Relaxed structures: Fm-3m TiN(100) on Pm-3m SrTiO3(100)

9 cells of TiN(100) on 5 of SrTiO3(100), with [01-1] along [012]; the film is strained by −2.8% and −2.8% in the plane and +1.1% along its normal. The learned potential PET-MAD placed the film on the substrate, for up to three pairs of terminations. DFT then relaxed up to 6 Å on each side of the interface, with the rest of the substrate held and the rest of the film rigid, and the same atoms of each slab alone.

The interface (54 N, 75 O, 25 Sr and 79 Ti atoms), relaxed in r2SCAN+rVV10:
233
Lattice="3.902 7.804 0 -7.804 3.902 0 0 0 44.8" pbc="T T F"
O -1.954 1.948 7.105
O -5.856 5.85 7.105
O -1.954 5.85 7.105
O 1.948 5.85 7.105
O -1.954 9.752 7.105
Sr -7.8 3.904 7.314
Sr -3.898 3.904 7.314
Sr 0.004 3.904 7.314
Sr -3.898 7.806 7.314
Sr 0.004 7.806 7.314
Ti -1.95 1.952 9.006
Ti -5.852 5.854 9.006
Ti -1.95 5.854 9.006
Ti 1.952 5.854 9.006
Ti -1.95 9.756 9.006
O -0.001 1.949 9.051
O -5.854 3.9 9.05
O -1.952 3.9 9.05
O 1.95 3.9 9.05
O -3.903 5.851 9.051
O -0.001 5.851 9.051
O -1.952 7.802 9.05
O 1.95 7.802 9.05
O -3.903 9.753 9.051
O -0.001 9.753 9.051
O -1.952 1.949 11.017
O -5.854 5.851 11.017
O -1.952 5.851 11.017
O 1.95 5.851 11.017
O -1.952 9.753 11.017
Sr -7.802 3.903 11.059
Sr -3.9 3.903 11.059
Sr 0.002 3.903 11.059
Sr -3.9 7.805 11.059
Sr 0.002 7.805 11.059
O -3.902 1.951 12.952
Ti -1.951 1.951 12.952
O 0 1.951 12.952
O -5.853 3.902 12.952
O -1.951 3.902 12.952
O 1.951 3.902 12.952
Ti -5.853 5.853 12.952
O -3.902 5.853 12.952
Ti -1.951 5.853 12.952
O 0 5.853 12.952
Ti 1.951 5.853 12.952
O -1.951 7.804 12.952
O 1.951 7.804 12.952
O -3.902 9.755 12.952
Ti -1.951 9.755 12.952
Sr 0 0 14.903
O -1.951 1.951 14.903
Sr -3.902 3.902 14.903
Sr 0 3.902 14.903
O -5.853 5.853 14.903
O -1.951 5.853 14.903
O 1.951 5.853 14.903
Sr -3.902 7.804 14.903
Sr 0 7.804 14.903
O -1.951 9.755 14.903
O -3.902 1.951 16.854
Ti -1.951 1.951 16.854
O 0 1.951 16.854
O -5.853 3.902 16.854
O -1.951 3.902 16.854
O 1.951 3.902 16.854
Ti -5.853 5.853 16.854
O -3.902 5.853 16.854
Ti -1.951 5.853 16.854
O 0 5.853 16.854
Ti 1.951 5.853 16.854
O -1.951 7.804 16.854
O 1.951 7.804 16.854
O -3.902 9.755 16.854
Ti -1.951 9.755 16.854
Sr 0 0 18.805
O -1.951 1.951 18.805
Sr -3.902 3.902 18.805
Sr 0 3.902 18.805
O -5.853 5.853 18.805
O -1.951 5.853 18.805
O 1.951 5.853 18.805
Sr -3.902 7.804 18.805
Sr 0 7.804 18.805
O -1.951 9.755 18.805
Ti -1.932 1.99 20.7
O 0.026 1.968 20.66
O -5.859 3.868 20.694
Ti -5.864 5.802 20.742
O -0.021 5.859 20.718
Ti 1.903 5.87 20.725
O -1.946 7.805 20.718
O 1.962 7.829 20.695
Ti -1.976 9.722 20.692
O -3.85 1.961 20.773
O -1.952 3.915 20.796
O -3.925 5.861 20.777
Ti -1.989 5.853 20.761
O -3.906 9.732 20.808
O 1.92 3.916 20.967
Sr -0.034 0.047 22.339
Sr -0.13 7.819 22.546
O 1.634 6.216 22.749
O -1.674 9.669 22.696
O -1.616 2.033 22.798
Sr -3.781 3.773 22.76
Sr 0.038 4.121 22.787
O -5.872 5.513 22.798
O -1.995 5.896 22.778
Sr -4.149 7.522 22.812
O -4.002 9.85 23.794
Ti -2.408 9.57 24.357
Ti 1.936 6.53 24.571
Ti -1.378 2.059 24.688
Ti -5.938 5.133 24.745
O -0.523 0.292 24.836
O -1.705 3.983 24.805
O -4.08 5.552 24.789
Ti -2.07 5.893 24.809
O -0.146 6.479 24.844
O -2.605 7.797 24.839
O 0.644 2.645 24.924
O -5.431 3.26 24.934
O 0.868 9.169 24.953
O 2.066 4.893 25.1
N -1.022 2.061 26.933
Ti 0.954 2.777 26.934
Ti -1.645 4.018 26.92
N -6.19 4.737 26.922
Ti -4.198 5.393 26.861
N -2.223 5.987 26.905
Ti -0.256 6.593 26.854
N 1.657 7.23 26.879
Ti -2.869 7.946 26.935
Ti 3.557 7.912 26.895
Ti 0.9 9.22 26.937
N -3.54 9.884 26.881
Ti -5.49 2.809 27.014
N -3.569 3.401 27.037
Ti 2.309 5.238 27.031
N -0.972 8.591 27.007
N 0.309 4.671 27.086
N -4.844 7.262 27.056
Ti -2.254 5.973 29.031
N 3.582 7.932 29.047
Ti -0.994 2.082 29.088
N 0.972 2.724 29.062
Ti -3.569 3.38 29.142
N -1.622 4.028 29.082
Ti -6.167 4.701 29.069
N -4.214 5.337 29.075
N 2.293 5.325 29.097
N -0.319 6.632 29.064
Ti 1.63 7.259 29.106
N -2.908 7.929 29.065
Ti -0.957 8.594 29.126
N 0.982 9.218 29.059
Ti -3.556 9.882 29.102
N -1.622 10.546 29.074
Ti 0.329 4.669 29.152
Ti -4.872 7.278 29.15
N -0.968 2.073 31.239
Ti 0.981 2.732 31.22
Ti -1.621 4.028 31.234
N -6.17 4.684 31.232
Ti -4.213 5.328 31.246
Ti 2.285 5.322 31.209
N -2.267 5.982 31.224
Ti -0.316 6.628 31.233
N 1.638 7.282 31.242
Ti -2.917 7.933 31.221
Ti 3.588 7.928 31.217
Ti 0.979 9.234 31.21
N -3.567 9.884 31.244
Ti -1.613 10.535 31.197
N -3.568 3.383 31.261
N 0.33 4.681 31.267
N -4.865 7.274 31.266
N -0.969 8.577 31.258
N 0.985 2.727 33.349
N -1.616 4.028 33.349
N -4.217 5.328 33.349
N 2.286 5.328 33.349
N -0.315 6.629 33.349
N -2.917 7.929 33.349
N 3.586 7.929 33.349
N 0.985 9.23 33.349
N -1.616 10.531 33.349
Ti -0.966 2.078 33.381
Ti -3.568 3.379 33.381
Ti -6.169 4.68 33.381
Ti 0.334 4.68 33.381
Ti -2.267 5.98 33.381
Ti -4.869 7.281 33.381
Ti 1.635 7.281 33.381
Ti -0.966 8.582 33.381
Ti -3.568 9.882 33.381
N -0.968 2.076 35.498
Ti 0.982 2.726 35.475
N -3.569 3.376 35.498
Ti -1.62 4.027 35.475
N -6.17 4.677 35.498
N 0.333 4.677 35.498
Ti -4.221 5.328 35.475
Ti 2.282 5.328 35.475
N -2.268 5.978 35.498
Ti -0.319 6.628 35.475
N -4.87 7.278 35.498
N 1.634 7.278 35.498
Ti -2.92 7.929 35.475
Ti 3.583 7.929 35.475
N -0.968 8.579 35.498
Ti 0.982 9.23 35.475
N -3.569 9.88 35.498
Ti -1.62 10.53 35.475
Ti -0.968 2.076 37.507
Ti -3.569 3.377 37.507
Ti -6.171 4.678 37.507
Ti 0.333 4.678 37.507
Ti -2.269 5.979 37.507
Ti -4.87 7.279 37.507
Ti 1.633 7.279 37.507
Ti -0.968 8.58 37.507
Ti -3.569 9.88 37.507
N 0.983 2.728 37.722
N -1.618 4.029 37.722
N -4.22 5.329 37.722
N 2.284 5.329 37.722
N -0.317 6.63 37.722
N -2.919 7.931 37.722
N 3.585 7.931 37.722
N 0.983 9.231 37.722
N -1.618 10.532 37.722

The strained slab of Fm-3m TiN(100) alone (54 N and 54 Ti atoms), relaxed in r2SCAN+rVV10:
108
Lattice="3.902 7.804 0 -7.804 3.902 0 0 0 24" pbc="T T F"
N -0.962 2.078 6.602
N -3.564 3.378 6.602
N -6.165 4.679 6.602
N 0.338 4.679 6.602
N -2.263 5.98 6.602
N -4.864 7.28 6.602
N 1.639 7.28 6.602
N -0.962 8.581 6.602
N -3.564 9.882 6.602
Ti 0.989 2.728 6.803
Ti -1.613 4.029 6.803
Ti -4.214 5.329 6.803
Ti 2.289 5.329 6.803
Ti -0.312 6.63 6.803
Ti -2.913 7.931 6.803
Ti 3.59 7.931 6.803
Ti 0.989 9.231 6.803
Ti -1.613 10.532 6.803
N 0.989 2.728 8.79
N -1.613 4.029 8.79
N -4.214 5.329 8.79
N 2.29 5.329 8.79
N -0.312 6.63 8.79
N -2.913 7.931 8.79
N 3.59 7.931 8.79
N 0.989 9.232 8.79
N -1.613 10.532 8.79
Ti -0.962 2.078 8.862
Ti -3.564 3.378 8.862
Ti -6.165 4.679 8.862
Ti 0.339 4.679 8.862
Ti -2.263 5.98 8.862
Ti -4.864 7.28 8.862
Ti 1.639 7.28 8.862
Ti -0.962 8.581 8.862
Ti -3.564 9.882 8.862
Ti 0.989 2.728 10.904
Ti -1.613 4.029 10.904
Ti -4.214 5.329 10.904
Ti 2.289 5.329 10.904
Ti -0.312 6.63 10.904
Ti -2.913 7.93 10.904
Ti 3.59 7.93 10.904
Ti 0.989 9.231 10.904
Ti -1.613 10.532 10.904
N -0.962 2.078 10.974
N -3.564 3.378 10.975
N -6.165 4.679 10.975
N 0.338 4.679 10.974
N -2.263 5.98 10.975
N -4.864 7.28 10.975
N 1.639 7.28 10.975
N -0.962 8.581 10.974
N -3.563 9.881 10.974
Ti -0.962 2.078 13.087
N 0.989 2.727 13.054
Ti -3.564 3.379 13.087
N -1.612 4.027 13.054
Ti -6.165 4.68 13.087
Ti 0.338 4.68 13.087
N -4.213 5.328 13.054
N 2.29 5.328 13.054
Ti -2.263 5.98 13.087
N -0.311 6.629 13.054
Ti -4.864 7.281 13.087
Ti 1.639 7.281 13.087
N -2.913 7.929 13.054
N 3.591 7.929 13.054
Ti -0.962 8.582 13.087
N 0.989 9.23 13.054
Ti -3.564 9.882 13.087
N -1.612 10.531 13.054
N -0.963 2.075 15.204
Ti 0.986 2.726 15.181
N -3.565 3.376 15.204
Ti -1.615 4.027 15.181
N -6.166 4.677 15.204
N 0.337 4.677 15.204
Ti -4.217 5.328 15.181
Ti 2.287 5.328 15.181
N -2.264 5.977 15.204
Ti -0.315 6.628 15.181
N -4.865 7.278 15.204
N 1.638 7.278 15.204
Ti -2.916 7.929 15.181
Ti 3.587 7.929 15.181
N -0.963 8.579 15.204
Ti 0.986 9.23 15.181
N -3.565 9.88 15.204
Ti -1.615 10.53 15.181
Ti -0.964 2.076 17.212
Ti -3.565 3.377 17.212
Ti -6.166 4.678 17.212
Ti 0.337 4.678 17.212
Ti -2.264 5.978 17.212
Ti -4.866 7.279 17.212
Ti 1.637 7.279 17.212
Ti -0.964 8.58 17.212
Ti -3.565 9.88 17.212
N 0.987 2.728 17.428
N -1.614 4.028 17.428
N -4.215 5.329 17.428
N 2.288 5.329 17.428
N -0.313 6.63 17.428
N -2.915 7.931 17.428
N 3.589 7.93 17.428
N 0.987 9.231 17.428
N -1.614 10.532 17.428

The interface (54 N, 75 O, 25 Sr and 79 Ti atoms), relaxed in r2SCAN+rVV10:
233
Lattice="3.902 7.804 0 -7.804 3.902 0 0 0 44.8" pbc="T T F"
O -3.856 1.979 6.869
O 0.046 1.979 6.869
O -5.815 3.936 6.863
O -1.913 3.936 6.863
O -3.856 5.881 6.869
O 0.046 5.881 6.869
O -5.815 7.838 6.863
O -1.913 7.838 6.863
O 1.989 7.838 6.863
O -3.856 9.783 6.869
Ti -2.012 1.905 6.957
Ti -5.914 5.807 6.957
Ti -2.012 5.807 6.957
Ti 1.89 5.807 6.957
Ti -2.012 9.709 6.957
Sr -3.937 3.886 8.697
Sr -0.035 3.886 8.697
Sr -3.937 7.788 8.697
Sr -0.035 7.788 8.697
Sr 3.867 7.788 8.697
O -1.932 1.957 8.797
O -5.834 5.859 8.797
O -1.932 5.859 8.797
O 1.97 5.859 8.797
O -1.932 9.761 8.797
O -3.88 1.952 10.747
O 0.022 1.952 10.747
O -5.825 3.902 10.748
O -1.923 3.902 10.748
O -3.88 5.854 10.747
O 0.022 5.854 10.747
O -5.825 7.804 10.748
O -1.923 7.804 10.748
O 1.979 7.804 10.748
O -3.88 9.755 10.747
Ti -1.994 1.948 10.765
Ti -5.896 5.85 10.765
Ti -1.994 5.85 10.765
Ti 1.908 5.85 10.765
Ti -1.994 9.752 10.765
Sr 0 0 12.687
O -1.951 1.951 12.687
Sr -3.902 3.902 12.687
Sr 0 3.902 12.687
O -5.853 5.853 12.687
O -1.951 5.853 12.687
O 1.951 5.853 12.687
Sr -3.902 7.804 12.687
Sr 0 7.804 12.687
O -1.951 9.755 12.687
O -3.902 1.951 14.638
Ti -1.951 1.951 14.638
O 0 1.951 14.638
O -5.853 3.902 14.638
O -1.951 3.902 14.638
O 1.951 3.902 14.638
Ti -5.853 5.853 14.638
O -3.902 5.853 14.638
Ti -1.951 5.853 14.638
O 0 5.853 14.638
Ti 1.951 5.853 14.638
O -1.951 7.804 14.638
O 1.951 7.804 14.638
O -3.902 9.755 14.638
Ti -1.951 9.755 14.638
Sr 0 0 16.589
O -1.951 1.951 16.589
Sr -3.902 3.902 16.589
Sr 0 3.902 16.589
O -5.853 5.853 16.589
O -1.951 5.853 16.589
O 1.951 5.853 16.589
Sr -3.902 7.804 16.589
Sr 0 7.804 16.589
O -1.951 9.755 16.589
O -3.902 1.951 18.54
Ti -1.951 1.951 18.54
O 0 1.951 18.54
O -5.853 3.902 18.54
O -1.951 3.902 18.54
O 1.951 3.902 18.54
Ti -5.853 5.853 18.54
O -3.902 5.853 18.54
Ti -1.951 5.853 18.54
O 0 5.853 18.54
Ti 1.951 5.853 18.54
O -1.951 7.804 18.54
O 1.951 7.804 18.54
O -3.902 9.755 18.54
Ti -1.951 9.755 18.54
Sr -7.765 3.936 20.442
Sr -0.038 3.864 20.445
Sr -3.865 7.764 20.444
Sr -0.034 7.841 20.443
O -1.921 1.885 20.483
Sr -3.9 3.899 20.463
O -5.884 5.909 20.478
O -1.887 5.881 20.48
O 1.952 5.86 20.527
O -2.009 9.723 20.48
Ti 1.955 5.85 22.348
O -5.872 3.913 22.352
O -1.927 3.883 22.357
O -3.885 5.869 22.355
O -0.013 9.728 22.353
O 0 1.946 22.525
Ti -1.951 1.956 22.507
O 1.928 3.935 22.534
Ti -5.85 5.84 22.497
Ti -1.958 5.848 22.503
O -1.948 7.802 22.524
O -3.935 9.726 22.546
Ti -1.939 9.754 22.5
O 0.044 5.876 22.555
O 1.98 7.76 22.566
Sr -7.714 3.861 24.235
Sr -3.895 3.896 24.236
Sr -0.065 3.936 24.235
Sr -3.946 7.723 24.23
Sr 0.027 7.882 24.239
O -2.123 1.991 24.366
O -1.984 5.692 24.358
O -5.7 5.813 24.355
O -1.902 9.919 24.363
O 1.989 5.793 24.828
Ti 2 5.782 26.643
N -3.847 3.824 27.027
N 0.066 5.112 27.095
N -5.138 7.739 27.1
N 1.348 7.711 27.105
N -3.865 10.331 27.109
N -1.214 2.533 27.168
N -6.477 5.104 27.165
N -2.562 6.449 27.182
N -1.23 8.99 27.151
Ti -3.164 1.883 27.318
Ti -5.79 3.136 27.315
Ti -1.907 4.499 27.332
Ti -4.527 5.765 27.33
Ti -0.61 0.577 27.392
Ti 0.725 3.158 27.38
Ti -0.608 7.053 27.385
Ti -3.188 8.388 27.387
N -0.593 0.583 29.341
N -3.181 1.841 29.32
N -5.827 3.155 29.318
N 0.703 3.152 29.337
N -1.869 4.484 29.326
N -4.51 5.798 29.325
N 2.006 5.772 29.335
N -0.612 7.073 29.339
N -3.18 8.369 29.339
Ti -1.279 2.548 29.391
Ti -3.849 3.817 29.361
Ti -6.413 5.091 29.39
Ti 0.119 5.133 29.404
Ti -2.574 6.388 29.394
Ti 1.369 7.659 29.402
Ti -5.164 7.785 29.404
Ti -1.216 9.057 29.387
Ti -3.909 10.306 29.401
Ti -0.604 0.548 31.446
Ti -3.199 1.881 31.432
Ti -5.784 3.169 31.432
Ti 0.716 3.188 31.444
Ti -1.907 4.467 31.435
Ti -4.497 5.757 31.435
Ti -0.575 7.061 31.445
Ti -3.215 8.382 31.446
N -1.236 2.514 31.51
N -3.846 3.819 31.501
N -6.457 5.123 31.51
N 0.044 5.117 31.507
Ti 2.005 5.768 31.511
N -2.542 6.429 31.512
N -5.144 7.71 31.507
N 1.354 7.731 31.506
N -1.249 9.012 31.508
N -3.836 10.326 31.507
N -0.594 0.566 33.594
N -3.196 1.867 33.594
Ti -1.245 2.519 33.626
N -5.797 3.167 33.594
N 0.707 3.167 33.594
Ti -3.846 3.82 33.626
N -1.895 4.468 33.594
Ti -6.448 5.12 33.626
Ti 0.056 5.12 33.626
N -4.496 5.769 33.594
N 2.007 5.769 33.594
Ti -2.546 6.421 33.626
N -0.594 7.069 33.594
Ti -5.147 7.721 33.626
Ti 1.356 7.721 33.626
N -3.196 8.37 33.594
Ti -1.245 9.022 33.626
Ti -3.847 10.323 33.626
Ti -0.598 0.566 35.721
Ti -3.199 1.866 35.721
N -1.246 2.516 35.743
Ti -5.8 3.167 35.721
Ti 0.703 3.167 35.721
N -3.848 3.817 35.743
Ti -1.898 4.468 35.721
N -6.449 5.117 35.743
N 0.054 5.117 35.743
Ti -4.5 5.768 35.721
Ti 2.004 5.768 35.721
N -2.547 6.418 35.743
Ti -0.598 7.069 35.721
N -5.148 7.719 35.743
N 1.355 7.719 35.743
Ti -3.199 8.37 35.721
N -1.246 9.019 35.743
N -3.848 10.32 35.743
Ti -1.247 2.517 37.752
Ti -3.848 3.817 37.752
Ti -6.449 5.118 37.752
Ti 0.054 5.118 37.752
Ti -2.547 6.419 37.752
Ti -5.149 7.719 37.752
Ti 1.355 7.719 37.752
Ti -1.247 9.02 37.752
Ti -3.848 10.321 37.752
N -0.596 0.567 37.967
N -3.197 1.868 37.967
N -5.799 3.168 37.967
N 0.705 3.168 37.967
N -1.897 4.469 37.967
N -4.498 5.77 37.967
N 2.005 5.77 37.967
N -0.596 7.07 37.967
N -3.197 8.371 37.967
